Relaxed surfaces of InPRh (F-43m)

Miller indices refer to the conventional cell with roughly a = 5.9 Å. A slab's termination, or an adsorbate's site, needn't be the most stable one. Unless it was free, the lattice is the bulk crystal's, which may come from another functional.

A (311) slab (18 In, 18 P and 18 Rh atoms), relaxed in r2SCAN with the first 24 atoms held:
54
Lattice="7.3729 0 0 2.4576 8.1511 0 0 0 30.6758" pbc="T T F"
In 1.229 1.853 12.161
In 2.458 5.928 12.161
Rh 6.144 2.594 12.615
Rh 7.373 6.669 12.615
P 3.686 3.335 13.069
P 4.915 7.41 13.069
In 4.915 0.741 13.977
In 6.144 4.817 13.977
Rh 2.458 1.482 14.43
Rh 3.686 5.558 14.43
P 7.373 2.223 14.884
P 8.602 6.299 14.884
In 2.458 3.705 15.792
In 3.686 7.781 15.792
Rh 6.144 0.371 16.245
Rh 7.373 4.446 16.245
P 3.686 1.112 16.699
P 4.915 5.187 16.699
In 6.144 2.594 17.607
In 7.373 6.669 17.607
Rh 3.686 3.335 18.061
Rh 4.915 7.41 18.061
P 0 0 18.514
P 1.229 4.076 18.514
P 4.816 2.653 7.894
In 8.073 5.283 7.874
P 5.78 6.799 7.858
Rh 7.009 2.869 8.641
In 6.068 0.269 8.697
Rh 3.39 0.795 8.688
Rh 5.159 4.829 8.974
P 1.511 1.852 9.294
P 3.087 5.67 9.536
Rh 3.329 8.009 10.229
Rh 1.553 4.009 10.298
In 4.107 2.703 10.535
In 5.861 7.002 10.548
P 6.642 3.961 10.651
P 6.213 0.265 11.467
In 3.397 5.642 19.278
In 2.06 1.585 19.519
Rh 6.686 1.6 20.023
P 4.702 2.815 20.136
P 6.138 6.733 20.144
Rh 8.497 6.793 20.235
Rh 4.109 0.645 21.021
In 7.807 4.049 21.117
Rh 5.168 4.878 21.193
Rh 3.044 3.133 21.739
P 2.873 5.502 21.901
In 7.265 0.144 22.182
P 2.424 1.079 22.547
In 5.446 2.572 23.13
In 5.618 6.695 23.189

A (311) slab (9 In, 9 P and 9 Rh atoms), relaxed in r2SCAN with the first 12 atoms held:
27
Lattice="4.2568 0 0 -2.1284 7.059 0 0 0 30.222" pbc="T T F"
In 2.128 0.642 12.161
Rh 0 5.134 12.615
P 0 2.567 13.069
In 2.128 4.492 13.977
Rh 2.128 1.925 14.43
P 0 6.417 14.884
In 0 1.283 15.792
Rh 2.128 5.776 16.245
P 2.128 3.209 16.699
In 0 5.134 17.607
Rh 0 2.567 18.061
P 0 0 18.514
P 0 4.88 7.691
Rh 2.128 0.158 7.828
Rh 2.128 3.927 8.276
In 2.128 6.496 9.075
P 2.128 1.853 9.42
In 0 4.033 10.192
Rh 0 1.523 10.812
P 2.128 5.914 11.621
In 2.128 1.776 19.394
P 0 3.902 20.023
Rh 0 6.164 20.132
Rh 2.128 4.019 21.063
In 2.128 6.737 21.745
P 2.128 1.41 21.982
In 0 3.406 22.963

A (210) slab (10 In, 10 P and 10 Rh atoms), relaxed in r2SCAN with the first 12 atoms held:
30
Lattice="6.02 0 0 -3.01 6.7305 0 0 0 27.128" pbc="T T F"
Rh -1.505 3.365 11.208
In 0 1.346 11.881
P 3.01 1.346 11.881
Rh 1.505 6.057 12.554
P 0 4.038 13.227
In 3.01 4.038 13.227
Rh 1.505 2.019 13.901
P 0 0 14.574
In 3.01 0 14.574
Rh -1.505 4.711 15.247
In 0 2.692 15.92
P 3.01 2.692 15.92
In -2.227 6.45 7.86
P 3.319 0.231 8.237
In 3.562 3.383 8.315
Rh 1.623 5.155 8.928
Rh 5.16 1.411 9.006
P 0.422 3.227 9.52
Rh 1.95 1.491 9.782
In -0.39 5.707 10.659
P 2.866 5.263 10.83
Rh 4.075 0.829 16.945
In 2.511 5.242 17.091
P -0.38 5.736 17.06
Rh 1.93 2.708 18.054
P 0.016 1.259 18.322
Rh -1.634 6.18 18.835
In -0.071 3.928 19.328
P 3.284 4.145 19.523
In 3.572 1.143 19.775

A (331) slab (20 In, 20 P and 20 Rh atoms), relaxed in r2SCAN with the first 22 atoms held:
60
Lattice="8.5135 0 0 2.1284 9.2774 0 0 0 28.1507" pbc="T T F"
Rh 2.128 2.441 11.658
Rh 6.385 2.441 11.658
In 4.257 0.977 12.004
In 8.514 0.977 12.004
P 2.128 7.324 12.694
P 6.385 7.324 12.694
Rh 4.257 5.859 13.04
Rh 8.514 5.859 13.04
In 2.128 4.395 13.385
In 6.385 4.395 13.385
P 2.128 1.465 14.075
P 6.385 1.465 14.075
Rh 0 0 14.421
Rh 4.257 0 14.421
In 4.257 7.813 14.766
In 8.514 7.813 14.766
P 4.257 4.883 15.456
P 8.514 4.883 15.456
Rh 2.128 3.418 15.802
Rh 6.385 3.418 15.802
In 4.257 1.953 16.147
In 8.514 1.953 16.147
In 6.467 8.074 7.228
In 10.218 9.04 8.031
Rh 5.416 1.101 8.111
In 0.925 2.618 8.197
Rh 2.506 0.523 8.287
P 3.684 2.485 8.253
P 6.872 6.094 8.862
P 2.119 6.191 8.924
In 6.539 3.33 9.022
Rh 8.793 4.855 9.391
Rh 2.964 4.089 9.603
P 6.069 0.562 10.14
In 4.699 6.052 10.229
Rh 6.228 8.275 10.279
P 2.171 0.373 10.447
Rh 2.808 7.884 10.475
In 8.685 7.184 10.744
P 4.247 3.728 11.531
P 8.548 3.878 11.472
P 10.458 8.499 16.789
P 5.794 8.412 16.988
In 6.554 5.787 17.28
Rh 8.038 8.137 17.289
In 9.788 5.974 17.424
Rh 3.891 6.943 17.533
P 6.211 2.301 18.023
P 2.539 2.581 18.069
Rh 4.274 0.845 18.495
Rh 7.689 0.589 18.578
P 4.447 5.328 19.126
Rh 2.351 4.485 19.268
In 3.82 9.039 19.34
Rh 6.425 4.131 19.371
In 8.839 2.63 19.808
P 8.512 5.283 19.766
In 8.14 8.194 19.996
In 4.255 2.841 20.529
P 3.792 0.251 20.826
